Relaxed surfaces of TiB2 (P6/mmm)

Miller indices refer to the conventional cell with roughly a = 3.0 Å, c = 3.2 Å. A slab's termination, or an adsorbate's site, needn't be the most stable one. Unless it was free, the lattice is the bulk crystal's, which may come from another functional.

A (10-11) slab (16 B and 8 Ti atoms), relaxed in PBEsol:
24
Lattice="3.0174 0 0 1.5087 4.1195 0 0 0 29.5141" pbc="T T F"
B 1.509 0.757 7.437
Ti 3.017 2.419 7.719
B 3.017 0.127 7.914
B 1.509 3.127 9.335
Ti 1.509 0.783 9.732
B 3.017 2.572 10.025
B 3.017 1.476 11.394
Ti 1.509 3.256 11.724
B 1.509 0.922 12.061
B 3.017 3.941 13.412
Ti 3.017 1.608 13.745
B 1.509 3.389 14.081
B 1.509 2.29 15.433
Ti 3.017 4.07 15.769
B 3.017 1.738 16.102
B 3.017 0.638 17.453
Ti 1.509 2.423 17.79
B 1.509 0.083 18.12
B 3.017 3.107 19.49
Ti 3.017 0.776 19.782
B 1.509 2.552 20.179
B 1.509 1.432 21.6
Ti 3.017 3.26 21.795
B 3.017 0.802 22.077

A (11-22) slab (20 B and 10 Ti atoms), relaxed in PBEsol:
30
Lattice="4.3871 0 0 0 5.2263 0 0 0 24.5566" pbc="T T F"
Ti 4.373 0 7.422
B 2.257 0.824 7.444
B 2.257 4.402 7.444
B 1.142 1.737 8.363
Ti 3.327 2.613 8.425
B 1.142 3.489 8.363
B 0.122 0.872 9.532
B 0.122 4.354 9.532
Ti 2.296 0 9.596
B 3.461 1.744 10.618
Ti 1.268 2.613 10.608
B 3.461 3.483 10.618
B 2.431 0.871 11.736
B 2.431 4.355 11.736
Ti 0.228 0 11.75
B 1.391 1.742 12.82
Ti 3.594 2.613 12.807
B 1.391 3.484 12.82
Ti 2.554 0 13.949
B 0.361 0.869 13.939
B 0.361 4.357 13.939
B 3.7 1.741 15.025
Ti 1.526 2.613 14.961
B 3.7 3.486 15.025
Ti 0.495 0 16.131
B 2.68 0.876 16.193
B 2.68 4.351 16.193
B 1.565 1.789 17.113
Ti 3.836 2.613 17.135
B 1.565 3.437 17.113

A (0001) slab (10 B and 5 Ti atoms), relaxed in PBEsol with the first 6 atoms held:
15
Lattice="3.0174 0 0 -1.5087 2.6131 0 0 0 29.0307" pbc="T T F"
B 1.509 0.871 12.127
B 0 1.742 12.127
Ti 0 0 13.719
B 1.509 0.871 15.311
B 0 1.742 15.311
Ti 0 0 16.904
Ti 0 0 7.409
B 1.509 0.871 8.925
B 0 1.742 8.925
Ti 0 0 10.528
B 1.509 0.871 18.501
B 0 1.742 18.501
Ti 0 0 20.133
B 1.509 0.871 21.615
B 0 1.742 21.615

A (10-12) slab (40 B and 20 Ti atoms), relaxed in PBEsol:
60
Lattice="3.0174 0 0 0 12.2402 0 0 0 28.2975" pbc="T T F"
Ti 0 0.041 7.469
B 0 2.329 7.904
B 0 8.52 7.976
B 1.509 1.608 8.166
B 1.509 7.774 8.284
Ti 1.509 3.849 8.725
Ti 1.509 9.997 8.724
B 1.509 6.215 9.095
B 1.509 0.084 9.156
B 0 5.462 9.515
B 0 11.576 9.61
Ti 0 1.641 10.098
Ti 0 7.751 10.076
B 0 3.982 10.488
B 0 10.085 10.532
B 1.509 3.229 10.959
B 1.509 9.342 10.974
Ti 1.509 5.541 11.403
Ti 1.509 11.667 11.431
B 1.509 1.748 11.895
B 1.509 7.855 11.879
B 0 1 12.338
B 0 7.11 12.324
Ti 0 3.316 12.789
Ti 0 9.435 12.791
B 0 5.626 13.235
B 0 11.753 13.251
B 1.509 4.884 13.688
B 1.509 11.008 13.696
Ti 1.509 7.194 14.144
Ti 1.509 1.091 14.153
B 1.509 3.401 14.609
B 1.509 9.517 14.602
B 0 8.772 15.046
B 0 2.66 15.062
Ti 0 4.969 15.509
Ti 0 11.091 15.506
B 0 1.175 15.974
B 0 7.286 15.959
B 1.509 0.431 16.419
B 1.509 6.538 16.403
Ti 1.509 2.745 16.894
Ti 1.509 8.859 16.866
B 1.509 5.057 17.338
B 1.509 11.184 17.323
B 0 4.303 17.809
B 0 10.44 17.765
Ti 0 0.535 18.222
Ti 0 6.644 18.199
B 0 8.949 18.688
B 0 2.824 18.782
B 1.509 8.202 19.141
B 1.509 2.07 19.203
Ti 1.509 4.437 19.573
Ti 1.509 10.528 19.574
B 1.509 0.512 20.013
B 1.509 6.678 20.131
B 0 12.005 20.322
B 0 5.957 20.394
Ti 0 8.245 20.829
